Relaxed structures from a DFT study of the gas-phase insertion TiCpCl3 + SiCl2 → Ti(SiCl3)CpCl2

They can include metastable forms and fragments. Learned potentials proposed many of the starting structures.

A free molecule (5 C, 5 Cl, 5 H, 1 Si and 1 Ti atoms, singlet), relaxed in ωB97X-D3(BJ):
17
pbc="F F F"
Ti -0.219 -1.018 -0.095
C 0.135 1.225 0.359
H 0.663 1.923 -0.288
C 0.708 0.472 1.423
H 1.772 0.397 1.644
C -0.331 -0.224 2.077
H -0.209 -0.928 2.9
C -1.556 0.101 1.429
H -2.536 -0.311 1.669
C -1.269 0.996 0.376
H -1.985 1.393 -0.344
Cl -1.858 -1.731 -1.366
Cl 1.286 -2.564 0.3
Cl 0.06 1.372 -3.063
Si 1.054 -0.118 -2.053
Cl 2.906 0.63 -1.562
Cl 1.379 -1.613 -3.407

The reactants' complex (5 C, 5 Cl, 5 H, 1 Si and 1 Ti atoms, singlet), relaxed in ωB97X-D3(BJ):
17
pbc="F F F"
Ti 0.427 -1.136 0.263
C 0.107 1.141 0.002
H 0.33 1.582 -0.97
C -1.14 0.584 0.39
H -2.033 0.544 -0.232
C -0.991 0.033 1.682
H -1.747 -0.52 2.237
C 0.349 0.256 2.101
H 0.792 -0.094 3.034
C 1.02 0.956 1.068
H 2.07 1.244 1.067
Cl 0.154 -2.876 1.582
Cl 2.515 -1.28 -0.386
Cl -0.742 -1.789 -1.571
Cl -1.803 1.216 -3.035
Si -0.601 -0.324 -3.839
Cl 1.292 0.463 -3.394
